Relaxed structures: Pm-3m SrMg(110) on P63/mmc Ru(0001)

4 cells of SrMg(110) on 15 of Ru(0001), with [1-11] along [5-4-10]; the film is strained by −1.1% and −3.1% in the plane and +0.6% along its normal. The learned potential PET-MAD placed the film on the substrate, for up to three pairs of terminations. DFT then relaxed up to 6 Å on each side of the interface, with the rest of the substrate held and the rest of the film rigid, and the same atoms of each slab alone.

The interface (16 Mg, 90 Ru and 16 Sr atoms), relaxed in r2SCAN+rVV10:
122
Lattice="-1.3496 7.0126 0 -13.4958 0 0 0 0 35.84" pbc="T T F"
Ru -13.495 1.557 6.842
Ru -10.796 1.557 6.842
Ru -8.097 1.557 6.842
Ru -5.397 1.557 6.842
Ru -2.698 1.557 6.842
Ru -12.145 3.895 6.842
Ru -9.446 3.895 6.842
Ru -6.747 3.895 6.842
Ru -4.048 3.895 6.842
Ru -1.349 3.895 6.842
Ru -13.495 6.232 6.842
Ru -10.796 6.232 6.842
Ru -8.097 6.232 6.842
Ru -5.397 6.232 6.842
Ru -2.698 6.232 6.842
Ru -12.146 0.779 8.894
Ru -9.447 0.779 8.894
Ru -6.748 0.779 8.894
Ru -4.049 0.779 8.894
Ru -1.349 0.779 8.894
Ru -13.496 3.117 8.894
Ru -10.796 3.117 8.894
Ru -8.097 3.117 8.894
Ru -5.398 3.117 8.894
Ru -2.699 3.117 8.894
Ru -12.146 5.455 8.894
Ru -9.447 5.455 8.894
Ru -6.748 5.455 8.894
Ru -4.049 5.455 8.894
Ru -1.349 5.455 8.894
Ru -13.496 1.557 11.046
Ru -10.797 1.557 11.046
Ru -8.098 1.557 11.046
Ru -5.399 1.557 11.046
Ru -2.7 1.557 11.046
Ru -12.147 3.895 11.046
Ru -9.448 3.895 11.046
Ru -6.749 3.895 11.046
Ru -4.049 3.895 11.046
Ru -1.35 3.895 11.046
Ru -13.497 6.232 11.046
Ru -10.797 6.232 11.046
Ru -8.098 6.232 11.046
Ru -5.399 6.232 11.046
Ru -2.7 6.232 11.046
Ru -12.147 0.779 13.207
Ru -9.439 0.77 13.204
Ru -6.749 0.76 13.202
Ru -4.04 0.77 13.201
Ru -1.338 0.778 13.2
Ru -13.488 3.106 13.204
Ru -10.795 3.105 13.209
Ru -8.091 3.106 13.2
Ru -5.387 3.115 13.201
Ru -2.7 3.113 13.2
Ru -12.139 5.448 13.202
Ru -6.746 5.445 13.201
Ru -4.045 5.437 13.199
Ru -1.342 5.446 13.207
Ru -9.441 5.455 13.206
Ru -10.794 1.541 15.329
Ru -8.082 1.549 15.327
Ru -13.491 1.562 15.346
Ru -5.402 1.553 15.298
Ru -2.676 1.565 15.311
Ru -12.146 3.904 15.323
Ru -9.435 3.895 15.311
Ru -6.729 3.888 15.313
Ru -4.04 3.887 15.348
Ru -1.348 3.873 15.318
Ru -13.471 6.239 15.314
Ru -10.792 6.232 15.327
Ru -8.089 6.218 15.345
Ru -5.386 6.21 15.307
Ru -2.706 6.239 15.298
Ru -4.047 0.785 17.294
Ru -10.771 3.085 17.331
Ru -1.344 5.458 17.29
Ru -6.71 0.744 17.392
Ru -1.372 0.75 17.396
Ru -12.169 0.778 17.445
Ru -9.415 0.805 17.389
Ru -5.419 3.051 17.382
Ru -13.481 3.18 17.397
Ru -8.107 3.155 17.351
Ru -9.482 5.426 17.395
Ru -6.687 5.439 17.413
Ru -12.158 5.481 17.414
Ru -4.018 5.478 17.398
Ru -2.687 3.111 17.451
Mg -10.663 0.322 19.744
Mg -0.491 1.885 19.71
Mg -4.562 4.057 19.707
Mg -8.087 5.723 19.726
Sr -3.715 0.535 20.099
Sr -7.535 2.141 20.092
Sr -11.164 3.905 20.108
Sr -1.409 5.416 20.105
Sr -12.345 1.24 23.036
Mg -5.625 1.291 23.014
Mg -13.011 4.759 23.037
Sr -6.278 4.801 23.017
Sr -9.994 6.532 23.021
Mg -3.227 6.512 22.979
Mg -9.315 3.031 23.05
Sr -2.561 3.003 23.051
Sr -3.747 0.389 25.949
Sr -7.459 2.142 25.949
Sr -11.17 3.895 25.949
Sr -1.386 5.648 25.949
Mg -10.492 0.392 26.134
Mg -0.708 2.145 26.134
Mg -4.419 3.898 26.134
Mg -8.13 5.652 26.134
Mg -5.608 1.259 28.749
Mg -9.319 3.013 28.749
Mg -13.03 4.766 28.749
Mg -3.246 6.519 28.749
Sr -12.355 1.259 29.062
Sr -2.57 3.012 29.062
Sr -6.282 4.765 29.062
Sr -9.993 6.519 29.062

The strained slab of Pm-3m SrMg(110) alone (16 Mg and 16 Sr atoms), relaxed in r2SCAN+rVV10:
32
Lattice="-1.3496 7.0126 0 -13.4958 0 0 0 0 23.04" pbc="T T F"
Sr -7.812 1.352 6.793
Sr -1.739 4.863 6.798
Sr -3.827 0.23 7.093
Sr -11.249 3.739 7.089
Mg -0.532 1.438 7.42
Mg -7.953 4.939 7.419
Mg -11.119 0.085 7.452
Mg -5.046 3.587 7.451
Mg -8.981 2.853 9.826
Mg -2.908 6.363 9.83
Mg -5.894 1.416 9.877
Mg -13.316 4.924 9.877
Sr -2.632 2.807 10.155
Sr -10.053 6.31 10.153
Sr -12.237 1.469 10.372
Sr -6.164 4.974 10.373
Sr -3.722 0.406 13.108
Sr -7.434 2.159 13.108
Sr -11.145 3.912 13.108
Sr -1.36 5.665 13.108
Mg -10.467 0.409 13.293
Mg -0.682 2.162 13.293
Mg -4.394 3.916 13.293
Mg -8.105 5.669 13.293
Mg -5.582 1.276 15.908
Mg -9.294 3.03 15.908
Mg -13.005 4.783 15.908
Mg -3.221 6.536 15.908
Sr -12.329 1.276 16.221
Sr -2.545 3.029 16.221
Sr -6.256 4.783 16.221
Sr -9.968 6.536 16.221
